Relaxed structures from a DFT study of an adlayer of atomic B on Cu(111)

They can include metastable forms and reference structures, such as a clean host or a free molecule. Learned potentials proposed many of the starting structures, and made any amorphous part.

A slab (B8Cu64), relaxed in rev-vdW-DF2 with the first 32 atoms held:
72
Lattice="10.2041 0 0 -5.102 8.837 0 0 0 22.5" pbc="T T F"
Cu 1.276 0.736 6
Cu 3.826 0.736 6
Cu 6.378 0.736 6
Cu 8.929 0.736 6
Cu 0 2.946 6
Cu 2.551 2.946 6
Cu 5.102 2.946 6
Cu 7.653 2.946 6
Cu -1.276 5.155 6
Cu 1.275 5.155 6
Cu 3.826 5.155 6
Cu 6.378 5.155 6
Cu -2.551 7.364 6
Cu 0 7.364 6
Cu 2.551 7.364 6
Cu 5.102 7.364 6
Cu 0 0 8.083
Cu 2.551 0 8.083
Cu 5.102 0 8.083
Cu 7.653 0 8.083
Cu -1.276 2.209 8.083
Cu 1.275 2.209 8.083
Cu 3.826 2.209 8.083
Cu 6.378 2.209 8.083
Cu -2.551 4.418 8.083
Cu 0 4.418 8.083
Cu 2.551 4.418 8.083
Cu 5.102 4.418 8.083
Cu -3.827 6.628 8.083
Cu -1.276 6.628 8.083
Cu 1.276 6.628 8.083
Cu 3.826 6.628 8.083
Cu 5.056 1.417 10.043
Cu 7.649 1.502 10.123
Cu -1.275 3.729 10.123
Cu 3.764 3.733 10.077
Cu 6.383 3.708 10.099
Cu -0.037 1.508 10.158
Cu 2.528 1.504 10.162
Cu 1.256 3.737 10.157
Cu -2.62 5.888 10.223
Cu -0.021 5.948 10.185
Cu -3.871 8.109 10.158
Cu -1.318 8.091 10.2
Cu 1.254 8.085 10.168
Cu 3.792 8.127 10.219
Cu 2.567 5.939 10.27
Cu 5.078 5.873 10.251
Cu 5.015 2.896 11.881
Cu 6.345 0.82 12.05
Cu 1.214 0.764 12.18
Cu 0.015 3.034 12.207
Cu 2.488 3.025 12.243
Cu 7.737 3.094 12.156
Cu -1.308 5.249 12.2
Cu -2.679 7.35 12.242
Cu 3.64 0.775 12.296
Cu 8.977 0.825 12.335
Cu 1.224 5.235 12.255
Cu 5.038 7.366 12.266
Cu -0.128 7.421 12.432
Cu 3.814 5.103 12.508
Cu 2.52 7.375 12.476
Cu 6.274 5.083 12.566
B 4.926 3.695 13.73
B 7.692 0.208 13.818
B 7.739 1.86 13.772
B 6.388 2.876 13.816
B 1.121 8.267 13.843
B 4.832 0.318 13.861
B 4.766 2.016 13.882
B 6.291 1.096 14.198

A slab (B8Cu64), relaxed in rev-vdW-DF2 with the first 32 atoms held:
72
Lattice="10.2041 0 0 -5.102 8.837 0 0 0 22.5" pbc="T T F"
Cu 1.276 0.736 6
Cu 3.826 0.736 6
Cu 6.378 0.736 6
Cu 8.929 0.736 6
Cu 0 2.946 6
Cu 2.551 2.946 6
Cu 5.102 2.946 6
Cu 7.653 2.946 6
Cu -1.276 5.155 6
Cu 1.275 5.155 6
Cu 3.826 5.155 6
Cu 6.378 5.155 6
Cu -2.551 7.364 6
Cu 0 7.364 6
Cu 2.551 7.364 6
Cu 5.102 7.364 6
Cu 0 0 8.083
Cu 2.551 0 8.083
Cu 5.102 0 8.083
Cu 7.653 0 8.083
Cu -1.276 2.209 8.083
Cu 1.275 2.209 8.083
Cu 3.826 2.209 8.083
Cu 6.378 2.209 8.083
Cu -2.551 4.418 8.083
Cu 0 4.418 8.083
Cu 2.551 4.418 8.083
Cu 5.102 4.418 8.083
Cu -3.827 6.628 8.083
Cu -1.276 6.628 8.083
Cu 1.276 6.628 8.083
Cu 3.826 6.628 8.083
Cu 5.058 1.505 10.138
Cu 1.236 3.623 10.069
Cu 6.328 3.705 10.138
Cu -0.048 5.919 10.113
Cu 2.582 5.956 10.069
Cu -3.857 8.118 10.135
Cu -0.045 1.48 10.19
Cu 2.516 1.494 10.184
Cu 7.63 1.487 10.171
Cu -1.299 3.704 10.18
Cu 3.743 3.73 10.239
Cu -2.567 5.901 10.179
Cu 5.067 5.912 10.184
Cu -1.292 8.11 10.178
Cu 1.245 8.111 10.179
Cu 3.798 8.136 10.189
Cu 1.357 5.108 11.859
Cu 1.272 0.718 12.246
Cu 3.808 0.739 12.216
Cu 6.292 0.797 12.204
Cu 5.062 2.969 12.227
Cu 7.558 2.991 12.204
Cu 6.366 5.17 12.216
Cu -2.572 7.377 12.215
Cu 5.116 7.375 12.246
Cu 8.815 0.801 12.307
Cu -0.128 2.997 12.292
Cu 2.442 7.448 12.291
Cu 2.548 2.931 12.441
Cu -1.282 5.193 12.356
Cu 3.838 5.165 12.442
Cu -0.035 7.353 12.355
B 0.373 4.713 13.707
B 1.2 6.153 13.708
B 10.048 0.088 13.916
B 2.084 4.687 13.932
B 0.501 1.61 13.983
B 3.954 7.596 13.98
B 1.052 3.192 14.053
B 2.858 6.329 14.053

A slab (B10Cu64), relaxed in rev-vdW-DF2 with the first 32 atoms held:
74
Lattice="10.2041 0 0 -5.102 8.837 0 0 0 22.5" pbc="T T F"
Cu 1.276 0.736 6
Cu 3.826 0.736 6
Cu 6.378 0.736 6
Cu 8.929 0.736 6
Cu 0 2.946 6
Cu 2.551 2.946 6
Cu 5.102 2.946 6
Cu 7.653 2.946 6
Cu -1.276 5.155 6
Cu 1.275 5.155 6
Cu 3.826 5.155 6
Cu 6.378 5.155 6
Cu -2.551 7.364 6
Cu 0 7.364 6
Cu 2.551 7.364 6
Cu 5.102 7.364 6
Cu 0 0 8.083
Cu 2.551 0 8.083
Cu 5.102 0 8.083
Cu 7.653 0 8.083
Cu -1.276 2.209 8.083
Cu 1.275 2.209 8.083
Cu 3.826 2.209 8.083
Cu 6.378 2.209 8.083
Cu -2.551 4.418 8.083
Cu 0 4.418 8.083
Cu 2.551 4.418 8.083
Cu 5.102 4.418 8.083
Cu -3.827 6.628 8.083
Cu -1.276 6.628 8.083
Cu 1.276 6.628 8.083
Cu 3.826 6.628 8.083
Cu 2.525 5.938 10.045
Cu 7.624 1.447 10.143
Cu -2.577 5.896 10.149
Cu -0.073 5.928 10.095
Cu 5.123 5.935 10.101
Cu -0.028 1.494 10.176
Cu 2.523 1.521 10.185
Cu 5.069 1.503 10.18
Cu -1.299 3.675 10.154
Cu 1.249 3.687 10.169
Cu 3.803 3.691 10.171
Cu 6.348 3.675 10.152
Cu -3.854 8.126 10.183
Cu -1.295 8.127 10.183
Cu 1.233 8.08 10.248
Cu 3.81 8.077 10.248
Cu 1.244 5.333 11.989
Cu 3.781 5.334 11.996
Cu 1.262 0.806 12.225
Cu 3.761 0.81 12.222
Cu 6.301 0.797 12.227
Cu 8.918 0.796 12.227
Cu 7.612 2.875 12.187
Cu -1.364 5.071 12.205
Cu 6.383 5.074 12.206
Cu -2.588 7.392 12.248
Cu -0.023 2.98 12.366
Cu 5.044 2.983 12.371
Cu 2.51 3.066 12.394
Cu 2.509 7.519 12.426
Cu 5.104 7.457 12.437
Cu -0.081 7.462 12.45
B 0.047 4.642 13.734
B 4.983 4.637 13.741
B 1.681 4.593 13.976
B 3.354 4.591 13.992
B -0.922 6.057 14.03
B 5.95 6.062 14.036
B -2.589 6.212 14.024
B 0.826 6.169 14.062
B 4.21 6.165 14.065
B 2.518 6.171 14.18

A slab (B10Cu64), relaxed in rev-vdW-DF2 with the first 32 atoms held:
74
Lattice="10.2041 0 0 -5.102 8.837 0 0 0 22.5" pbc="T T F"
Cu 1.276 0.736 6
Cu 3.826 0.736 6
Cu 6.378 0.736 6
Cu 8.929 0.736 6
Cu 0 2.946 6
Cu 2.551 2.946 6
Cu 5.102 2.946 6
Cu 7.653 2.946 6
Cu -1.276 5.155 6
Cu 1.275 5.155 6
Cu 3.826 5.155 6
Cu 6.378 5.155 6
Cu -2.551 7.364 6
Cu 0 7.364 6
Cu 2.551 7.364 6
Cu 5.102 7.364 6
Cu 0 0 8.083
Cu 2.551 0 8.083
Cu 5.102 0 8.083
Cu 7.653 0 8.083
Cu -1.276 2.209 8.083
Cu 1.275 2.209 8.083
Cu 3.826 2.209 8.083
Cu 6.378 2.209 8.083
Cu -2.551 4.418 8.083
Cu 0 4.418 8.083
Cu 2.551 4.418 8.083
Cu 5.102 4.418 8.083
Cu -3.827 6.628 8.083
Cu -1.276 6.628 8.083
Cu 1.276 6.628 8.083
Cu 3.826 6.628 8.083
Cu -0.038 1.514 10.149
Cu 2.551 1.5 10.131
Cu 6.335 3.699 10.141
Cu -0.025 5.891 10.134
Cu 2.544 5.911 10.127
Cu -3.882 8.118 10.119
Cu -1.326 8.115 10.115
Cu 5.106 1.457 10.208
Cu 7.598 1.476 10.184
Cu -1.293 3.689 10.195
Cu 1.249 3.666 10.151
Cu 3.782 3.685 10.18
Cu -2.565 5.888 10.168
Cu 5.075 5.938 10.18
Cu 1.261 8.112 10.184
Cu 3.802 8.123 10.164
Cu 1.323 0.733 12.104
Cu 1.348 5.142 12.105
Cu -0.2 7.387 12.131
Cu 3.807 0.755 12.23
Cu 8.861 0.822 12.177
Cu 5.077 2.932 12.236
Cu 7.531 2.97 12.212
Cu 3.856 5.141 12.215
Cu 6.311 5.177 12.226
Cu 2.585 7.341 12.225
Cu -2.67 7.366 12.171
Cu -1.392 5.189 12.33
Cu 2.558 2.921 12.371
Cu -0.153 2.978 12.389
Cu 5.067 7.439 12.395
Cu 6.328 0.668 12.57
B -0.011 4.585 13.727
B 0.169 0.607 13.837
B 1.159 1.882 13.828
B 0.323 6.198 13.828
B 0.882 7.798 13.796
B 1.233 3.464 14.084
B 3.89 8.709 14.056
B 2.414 8.173 14.242
B 1.495 5.037 14.407
B 1.89 6.613 14.456

A slab (B10Cu64), relaxed in rev-vdW-DF2 with the first 32 atoms held:
74
Lattice="10.2041 0 0 -5.102 8.837 0 0 0 22.5" pbc="T T F"
Cu 1.276 0.736 6
Cu 3.826 0.736 6
Cu 6.378 0.736 6
Cu 8.929 0.736 6
Cu 0 2.946 6
Cu 2.551 2.946 6
Cu 5.102 2.946 6
Cu 7.653 2.946 6
Cu -1.276 5.155 6
Cu 1.275 5.155 6
Cu 3.826 5.155 6
Cu 6.378 5.155 6
Cu -2.551 7.364 6
Cu 0 7.364 6
Cu 2.551 7.364 6
Cu 5.102 7.364 6
Cu 0 0 8.083
Cu 2.551 0 8.083
Cu 5.102 0 8.083
Cu 7.653 0 8.083
Cu -1.276 2.209 8.083
Cu 1.275 2.209 8.083
Cu 3.826 2.209 8.083
Cu 6.378 2.209 8.083
Cu -2.551 4.418 8.083
Cu 0 4.418 8.083
Cu 2.551 4.418 8.083
Cu 5.102 4.418 8.083
Cu -3.827 6.628 8.083
Cu -1.276 6.628 8.083
Cu 1.276 6.628 8.083
Cu 3.826 6.628 8.083
Cu 5.079 1.483 10.145
Cu 6.354 3.683 10.122
Cu -2.575 5.919 10.104
Cu -0.015 5.915 10.132
Cu 5.056 5.917 10.126
Cu -1.306 8.114 10.142
Cu -0.034 1.496 10.178
Cu 2.52 1.491 10.157
Cu 7.636 1.503 10.191
Cu -1.299 3.698 10.185
Cu 1.242 3.691 10.18
Cu 3.779 3.682 10.161
Cu 2.522 5.914 10.158
Cu -3.876 8.112 10.191
Cu 1.288 8.115 10.181
Cu 3.809 8.1 10.197
Cu 6.343 5.157 12.078
Cu 3.81 0.744 12.205
Cu 8.863 0.748 12.223
Cu 1.249 0.765 12.221
Cu 6.341 0.791 12.227
Cu 5.071 2.927 12.202
Cu 3.804 5.117 12.166
Cu 1.217 5.225 12.189
Cu -1.317 5.281 12.165
Cu -2.562 7.422 12.235
Cu -0.021 7.447 12.201
Cu -0.103 2.888 12.322
Cu 2.524 2.896 12.312
Cu 7.588 3.001 12.361
Cu 2.511 7.431 12.374
Cu 5.127 7.441 12.373
B 1.143 3.513 13.795
B 3.91 6.704 13.823
B -0.314 4.339 13.988
B -1.904 4.599 14.047
B 5.348 5.824 13.957
B 2.597 4.193 14.104
B 6.858 5.245 14.061
B 2.431 6.033 14.12
B 1.108 5.118 14.376
B 3.911 5.096 14.363

A slab (B10Cu64), relaxed in rev-vdW-DF2 with the first 32 atoms held:
74
Lattice="10.2041 0 0 -5.102 8.837 0 0 0 22.5" pbc="T T F"
Cu 1.276 0.736 6
Cu 3.826 0.736 6
Cu 6.378 0.736 6
Cu 8.929 0.736 6
Cu 0 2.946 6
Cu 2.551 2.946 6
Cu 5.102 2.946 6
Cu 7.653 2.946 6
Cu -1.276 5.155 6
Cu 1.275 5.155 6
Cu 3.826 5.155 6
Cu 6.378 5.155 6
Cu -2.551 7.364 6
Cu 0 7.364 6
Cu 2.551 7.364 6
Cu 5.102 7.364 6
Cu 0 0 8.083
Cu 2.551 0 8.083
Cu 5.102 0 8.083
Cu 7.653 0 8.083
Cu -1.276 2.209 8.083
Cu 1.275 2.209 8.083
Cu 3.826 2.209 8.083
Cu 6.378 2.209 8.083
Cu -2.551 4.418 8.083
Cu 0 4.418 8.083
Cu 2.551 4.418 8.083
Cu 5.102 4.418 8.083
Cu -3.827 6.628 8.083
Cu -1.276 6.628 8.083
Cu 1.276 6.628 8.083
Cu 3.826 6.628 8.083
Cu 5.069 1.48 10.14
Cu 6.347 3.686 10.127
Cu -2.592 5.917 10.112
Cu -0.012 5.916 10.11
Cu 5.068 5.917 10.148
Cu -0.027 1.499 10.189
Cu 2.522 1.505 10.167
Cu 7.633 1.482 10.17
Cu -1.293 3.685 10.154
Cu 1.244 3.695 10.191
Cu 3.776 3.694 10.175
Cu 2.532 5.92 10.15
Cu -3.857 8.116 10.199
Cu -1.32 8.109 10.158
Cu 1.272 8.109 10.176
Cu 3.817 8.104 10.18
Cu 6.345 5.098 12.146
Cu -1.308 5.232 12.091
Cu 3.789 0.74 12.21
Cu 1.263 0.778 12.223
Cu 6.322 0.791 12.218
Cu 8.876 0.764 12.219
Cu 5.052 2.918 12.196
Cu 3.81 5.142 12.192
Cu 1.228 5.257 12.171
Cu -0.038 7.44 12.209
Cu 7.598 2.953 12.251
Cu -2.563 7.37 12.335
Cu 2.499 7.469 12.326
Cu 5.132 7.468 12.329
Cu -0.092 2.917 12.361
Cu 2.513 2.929 12.362
B 1.122 3.637 13.823
B 3.883 6.831 13.793
B -0.323 4.499 13.958
B 5.338 5.997 13.987
B 2.595 4.314 14.117
B -1.847 5.035 14.062
B -3.285 5.694 14.054
B 2.424 6.154 14.108
B 1.11 5.246 14.363
B 3.912 5.231 14.381

A slab (B12Cu64), relaxed in rev-vdW-DF2 with the first 32 atoms held:
76
Lattice="10.2041 0 0 -5.102 8.837 0 0 0 22.5" pbc="T T F"
Cu 1.276 0.736 6
Cu 3.826 0.736 6
Cu 6.378 0.736 6
Cu 8.929 0.736 6
Cu 0 2.946 6
Cu 2.551 2.946 6
Cu 5.102 2.946 6
Cu 7.653 2.946 6
Cu -1.276 5.155 6
Cu 1.275 5.155 6
Cu 3.826 5.155 6
Cu 6.378 5.155 6
Cu -2.551 7.364 6
Cu 0 7.364 6
Cu 2.551 7.364 6
Cu 5.102 7.364 6
Cu 0 0 8.083
Cu 2.551 0 8.083
Cu 5.102 0 8.083
Cu 7.653 0 8.083
Cu -1.276 2.209 8.083
Cu 1.275 2.209 8.083
Cu 3.826 2.209 8.083
Cu 6.378 2.209 8.083
Cu -2.551 4.418 8.083
Cu 0 4.418 8.083
Cu 2.551 4.418 8.083
Cu 5.102 4.418 8.083
Cu -3.827 6.628 8.083
Cu -1.276 6.628 8.083
Cu 1.276 6.628 8.083
Cu 3.826 6.628 8.083
Cu -2.57 5.93 10.073
Cu -0.029 5.93 10.074
Cu 2.532 5.93 10.074
Cu 5.072 5.93 10.074
Cu -0.03 1.492 10.186
Cu 2.515 1.493 10.187
Cu 5.072 1.492 10.186
Cu 7.617 1.493 10.187
Cu -1.302 3.662 10.153
Cu 1.249 3.681 10.162
Cu 3.8 3.662 10.153
Cu 6.351 3.681 10.162
Cu -3.854 8.098 10.232
Cu -1.302 8.109 10.218
Cu 1.248 8.098 10.232
Cu 3.8 8.109 10.218
Cu -1.313 5.196 12.034
Cu 3.789 5.196 12.034
Cu 1.239 5.281 12.036
Cu 6.341 5.281 12.035
Cu 1.234 0.793 12.237
Cu 3.785 0.815 12.232
Cu 6.336 0.793 12.237
Cu 8.887 0.815 12.232
Cu -0.02 2.999 12.365
Cu 2.492 3.001 12.37
Cu 5.082 2.999 12.365
Cu 7.594 3.001 12.37
Cu -2.568 7.447 12.409
Cu -0.057 7.447 12.415
Cu 2.534 7.447 12.409
Cu 5.045 7.447 12.415
B 1.259 4.378 13.995
B 6.362 4.379 13.995
B -1.291 6.037 14.012
B 3.81 6.037 14.013
B -2.13 4.429 14.067
B -0.452 4.433 14.073
B 2.972 4.429 14.066
B 4.65 4.433 14.073
B -3.001 5.979 14.075
B 0.42 5.98 14.074
B 2.101 5.979 14.075
B 5.522 5.98 14.074

A slab (B12Cu64), relaxed in rev-vdW-DF2 with the first 32 atoms held:
76
Lattice="10.2041 0 0 -5.102 8.837 0 0 0 22.5" pbc="T T F"
Cu 1.276 0.736 6
Cu 3.826 0.736 6
Cu 6.378 0.736 6
Cu 8.929 0.736 6
Cu 0 2.946 6
Cu 2.551 2.946 6
Cu 5.102 2.946 6
Cu 7.653 2.946 6
Cu -1.276 5.155 6
Cu 1.275 5.155 6
Cu 3.826 5.155 6
Cu 6.378 5.155 6
Cu -2.551 7.364 6
Cu 0 7.364 6
Cu 2.551 7.364 6
Cu 5.102 7.364 6
Cu 0 0 8.083
Cu 2.551 0 8.083
Cu 5.102 0 8.083
Cu 7.653 0 8.083
Cu -1.276 2.209 8.083
Cu 1.275 2.209 8.083
Cu 3.826 2.209 8.083
Cu 6.378 2.209 8.083
Cu -2.551 4.418 8.083
Cu 0 4.418 8.083
Cu 2.551 4.418 8.083
Cu 5.102 4.418 8.083
Cu -3.827 6.628 8.083
Cu -1.276 6.628 8.083
Cu 1.276 6.628 8.083
Cu 3.826 6.628 8.083
Cu 2.557 1.478 10.078
Cu 3.825 3.675 10.078
Cu 5.108 5.896 10.078
Cu -3.828 8.093 10.078
Cu -0.037 1.494 10.164
Cu 5.073 1.49 10.221
Cu 7.637 1.486 10.2
Cu -1.295 3.689 10.2
Cu 1.22 3.714 10.154
Cu 6.337 3.705 10.236
Cu -2.58 5.908 10.221
Cu -0.016 5.905 10.2
Cu 2.514 5.913 10.164
Cu -1.316 8.124 10.236
Cu 1.256 8.108 10.2
Cu 3.771 8.133 10.153
Cu 1.316 0.713 12.016
Cu 2.51 2.969 12.021
Cu 3.867 5.132 12.016
Cu 5.061 7.388 12.021
Cu 6.371 0.74 12.248
Cu -1.282 5.158 12.248
Cu 7.626 2.961 12.253
Cu -0.027 7.38 12.253
Cu 3.833 0.756 12.414
Cu 8.909 0.773 12.395
Cu -0.042 2.944 12.396
Cu 5.088 2.93 12.414
Cu 1.256 5.192 12.396
Cu 6.384 5.175 12.414
Cu -2.565 7.348 12.414
Cu 2.509 7.362 12.395
B 0.523 1.17 13.961
B 1.433 2.622 14.041
B 3.219 2.559 14.016
B 2.272 4.076 14.042
B 3.074 5.589 13.961
B 3.984 7.04 14.041
B 5.77 6.978 14.016
B 4.823 8.494 14.041
B 2.318 1.105 14.053
B 4.028 4.067 14.053
B 4.869 5.524 14.053
B -3.625 8.486 14.053

A slab (B14Cu64), relaxed in rev-vdW-DF2 with the first 32 atoms held:
78
Lattice="10.2041 0 0 -5.102 8.837 0 0 0 22.5" pbc="T T F"
Cu 1.276 0.736 6
Cu 3.826 0.736 6
Cu 6.378 0.736 6
Cu 8.929 0.736 6
Cu 0 2.946 6
Cu 2.551 2.946 6
Cu 5.102 2.946 6
Cu 7.653 2.946 6
Cu -1.276 5.155 6
Cu 1.275 5.155 6
Cu 3.826 5.155 6
Cu 6.378 5.155 6
Cu -2.551 7.364 6
Cu 0 7.364 6
Cu 2.551 7.364 6
Cu 5.102 7.364 6
Cu 0 0 8.083
Cu 2.551 0 8.083
Cu 5.102 0 8.083
Cu 7.653 0 8.083
Cu -1.276 2.209 8.083
Cu 1.275 2.209 8.083
Cu 3.826 2.209 8.083
Cu 6.378 2.209 8.083
Cu -2.551 4.418 8.083
Cu 0 4.418 8.083
Cu 2.551 4.418 8.083
Cu 5.102 4.418 8.083
Cu -3.827 6.628 8.083
Cu -1.276 6.628 8.083
Cu 1.276 6.628 8.083
Cu 3.826 6.628 8.083
Cu 2.526 1.433 10.081
Cu 7.627 1.493 10.145
Cu 1.245 3.706 10.133
Cu 3.809 3.705 10.138
Cu -0.032 5.911 10.141
Cu 2.535 5.931 10.137
Cu 5.091 5.913 10.141
Cu -0.021 1.519 10.173
Cu 5.074 1.51 10.169
Cu -1.288 3.688 10.205
Cu 6.336 3.69 10.2
Cu -2.577 5.905 10.152
Cu -3.851 8.1 10.168
Cu -1.299 8.093 10.174
Cu 1.25 8.113 10.194
Cu 3.805 8.117 10.192
Cu 2.506 2.789 12.043
Cu 1.25 5.185 12.147
Cu 1.189 0.765 12.199
Cu 3.831 0.761 12.197
Cu 6.348 0.813 12.208
Cu 8.876 0.814 12.203
Cu 6.355 5.136 12.213
Cu -1.326 5.152 12.205
Cu 3.799 5.193 12.157
Cu 7.613 2.954 12.257
Cu -2.592 7.506 12.311
Cu -0.056 7.454 12.317
Cu 5.095 7.452 12.291
Cu 4.992 2.962 12.414
Cu 2.519 7.449 12.354
Cu 0.012 2.965 12.458
B 1.659 3.446 13.79
B 3.331 3.464 13.783
B -3.505 6.498 13.946
B -1.739 6.489 13.956
B -0.041 6.335 14.114
B 1.634 6.379 14.095
B 3.311 6.366 14.135
B 4.988 6.352 14.089
B 0.639 4.697 14.228
B 4.309 4.729 14.271
B 2.476 4.83 14.304
B -2.632 4.958 14.312
B -1.013 4.993 14.45
B 5.961 5.019 14.474

A slab (B14Cu64), relaxed in rev-vdW-DF2 with the first 32 atoms held:
78
Lattice="10.2041 0 0 -5.102 8.837 0 0 0 22.5" pbc="T T F"
Cu 1.276 0.736 6
Cu 3.826 0.736 6
Cu 6.378 0.736 6
Cu 8.929 0.736 6
Cu 0 2.946 6
Cu 2.551 2.946 6
Cu 5.102 2.946 6
Cu 7.653 2.946 6
Cu -1.276 5.155 6
Cu 1.275 5.155 6
Cu 3.826 5.155 6
Cu 6.378 5.155 6
Cu -2.551 7.364 6
Cu 0 7.364 6
Cu 2.551 7.364 6
Cu 5.102 7.364 6
Cu 0 0 8.083
Cu 2.551 0 8.083
Cu 5.102 0 8.083
Cu 7.653 0 8.083
Cu -1.276 2.209 8.083
Cu 1.275 2.209 8.083
Cu 3.826 2.209 8.083
Cu 6.378 2.209 8.083
Cu -2.551 4.418 8.083
Cu 0 4.418 8.083
Cu 2.551 4.418 8.083
Cu 5.102 4.418 8.083
Cu -3.827 6.628 8.083
Cu -1.276 6.628 8.083
Cu 1.276 6.628 8.083
Cu 3.826 6.628 8.083
Cu 7.633 1.503 10.145
Cu 1.245 3.682 10.148
Cu -2.581 5.92 10.13
Cu -0.018 5.928 10.13
Cu 2.52 5.903 10.138
Cu 5.07 5.907 10.149
Cu -0.04 1.495 10.15
Cu 2.523 1.465 10.164
Cu 5.077 1.516 10.185
Cu -1.298 3.714 10.164
Cu 3.785 3.682 10.19
Cu 6.326 3.705 10.163
Cu -3.86 8.105 10.191
Cu -1.292 8.107 10.152
Cu 1.256 8.132 10.156
Cu 3.826 8.097 10.171
Cu 8.843 0.73 12.199
Cu 1.164 0.769 12.214
Cu 3.839 0.764 12.211
Cu 6.368 0.804 12.208
Cu 2.47 2.855 12.248
Cu 7.566 2.972 12.211
Cu -1.324 5.213 12.167
Cu 1.228 5.158 12.16
Cu 3.75 5.203 12.186
Cu 6.358 5.18 12.173
Cu 2.54 7.396 12.214
Cu -0.155 2.89 12.282
Cu -2.57 7.518 12.26
Cu 0.061 7.476 12.277
Cu 5.037 2.979 12.398
Cu 5.068 7.394 12.392
B 1.047 3.289 13.884
B -1.136 7.072 13.881
B -0.21 4.309 13.988
B 0.122 6.056 13.989
B 4.123 4.078 14.114
B 5.99 6.286 14.1
B 2.559 3.714 14.195
B 5.67 4.471 14.218
B 4.449 5.882 14.235
B -2.648 6.645 14.195
B 1.369 5 14.325
B -1.458 5.364 14.326
B 7.15 4.985 14.391
B 2.964 5.379 14.394

A slab (B14Cu64), relaxed in rev-vdW-DF2 with the first 32 atoms held:
78
Lattice="10.2041 0 0 -5.102 8.837 0 0 0 22.5" pbc="T T F"
Cu 1.276 0.736 6
Cu 3.826 0.736 6
Cu 6.378 0.736 6
Cu 8.929 0.736 6
Cu 0 2.946 6
Cu 2.551 2.946 6
Cu 5.102 2.946 6
Cu 7.653 2.946 6
Cu -1.276 5.155 6
Cu 1.275 5.155 6
Cu 3.826 5.155 6
Cu 6.378 5.155 6
Cu -2.551 7.364 6
Cu 0 7.364 6
Cu 2.551 7.364 6
Cu 5.102 7.364 6
Cu 0 0 8.083
Cu 2.551 0 8.083
Cu 5.102 0 8.083
Cu 7.653 0 8.083
Cu -1.276 2.209 8.083
Cu 1.275 2.209 8.083
Cu 3.826 2.209 8.083
Cu 6.378 2.209 8.083
Cu -2.551 4.418 8.083
Cu 0 4.418 8.083
Cu 2.551 4.418 8.083
Cu 5.102 4.418 8.083
Cu -3.827 6.628 8.083
Cu -1.276 6.628 8.083
Cu 1.276 6.628 8.083
Cu 3.826 6.628 8.083
Cu 2.52 1.467 10.111
Cu 5.069 1.496 10.147
Cu 7.629 1.472 10.134
Cu 1.246 3.706 10.147
Cu -0.047 5.912 10.141
Cu 2.545 5.922 10.132
Cu -0.019 1.525 10.172
Cu -1.285 3.691 10.21
Cu 3.805 3.708 10.155
Cu 6.347 3.689 10.164
Cu -2.587 5.891 10.201
Cu 5.081 5.907 10.175
Cu -3.853 8.098 10.161
Cu -1.309 8.094 10.15
Cu 1.236 8.1 10.175
Cu 3.824 8.114 10.18
Cu 2.508 2.837 12.124
Cu 1.232 5.236 12.128
Cu 1.206 0.762 12.181
Cu 3.803 0.756 12.164
Cu 6.337 0.792 12.189
Cu 8.904 0.805 12.189
Cu 7.616 2.91 12.208
Cu 5.034 2.917 12.299
Cu -1.315 5.104 12.275
Cu 6.32 5.069 12.257
Cu 3.76 5.173 12.26
Cu 5.113 7.426 12.332
Cu -2.599 7.476 12.278
Cu -0.085 7.458 12.323
Cu 2.533 7.502 12.259
Cu 0.008 2.948 12.471
B 1.65 3.41 13.945
B 3.262 3.601 13.95
B -3.564 6.498 13.93
B -1.712 6.558 13.928
B 3.258 6.468 14.029
B 1.649 6.691 14.007
B 4.778 4.109 14.089
B 0.428 4.466 14.068
B 2.225 5 14.056
B 4.929 6.212 14.078
B 0.02 6.385 14.134
B 6.034 4.972 14.519
B -0.995 5.11 14.546
B -2.582 5.178 14.498

A slab (B14Cu64), relaxed in rev-vdW-DF2 with the first 32 atoms held:
78
Lattice="10.2041 0 0 -5.102 8.837 0 0 0 22.5" pbc="T T F"
Cu 1.276 0.736 6
Cu 3.826 0.736 6
Cu 6.378 0.736 6
Cu 8.929 0.736 6
Cu 0 2.946 6
Cu 2.551 2.946 6
Cu 5.102 2.946 6
Cu 7.653 2.946 6
Cu -1.276 5.155 6
Cu 1.275 5.155 6
Cu 3.826 5.155 6
Cu 6.378 5.155 6
Cu -2.551 7.364 6
Cu 0 7.364 6
Cu 2.551 7.364 6
Cu 5.102 7.364 6
Cu 0 0 8.083
Cu 2.551 0 8.083
Cu 5.102 0 8.083
Cu 7.653 0 8.083
Cu -1.276 2.209 8.083
Cu 1.275 2.209 8.083
Cu 3.826 2.209 8.083
Cu 6.378 2.209 8.083
Cu -2.551 4.418 8.083
Cu 0 4.418 8.083
Cu 2.551 4.418 8.083
Cu 5.102 4.418 8.083
Cu -3.827 6.628 8.083
Cu -1.276 6.628 8.083
Cu 1.276 6.628 8.083
Cu 3.826 6.628 8.083
Cu -0.012 1.489 10.147
Cu 5.075 1.486 10.139
Cu -1.308 3.704 10.147
Cu 1.266 3.697 10.148
Cu -2.576 5.914 10.14
Cu -0.033 5.911 10.145
Cu 1.251 8.093 10.143
Cu 2.536 1.494 10.186
Cu 7.646 1.48 10.154
Cu 3.806 3.692 10.181
Cu 6.351 3.691 10.15
Cu 2.531 5.896 10.15
Cu 5.065 5.915 10.196
Cu -3.857 8.108 10.164
Cu -1.275 8.132 10.206
Cu 3.816 8.119 10.163
Cu 1.231 0.724 12.21
Cu 6.346 0.742 12.155
Cu 8.984 0.824 12.239
Cu -0.063 2.993 12.17
Cu 5.116 2.983 12.215
Cu -1.348 5.181 12.203
Cu 1.158 5.163 12.202
Cu 6.373 5.181 12.2
Cu -2.579 7.37 12.198
Cu 2.548 7.403 12.182
Cu 3.726 0.768 12.343
Cu 2.414 2.936 12.304
Cu 7.642 3.002 12.259
Cu 3.796 5.171 12.268
Cu -0.077 7.343 12.375
Cu 5.147 7.361 12.372
B 4.031 8.268 13.849
B 7.079 1.853 13.947
B 1.284 6.549 13.887
B 7.846 0.453 14.014
B 5.115 0.872 14.026
B 4.012 2.192 13.972
B 2.182 5.096 14.004
B 0.945 8.257 14.04
B 3.047 3.684 14.134
B 3.891 6.665 14.1
B 5.701 2.488 14.41
B 2.511 7.691 14.376
B 4.699 3.718 14.501
B 3.898 5.102 14.493
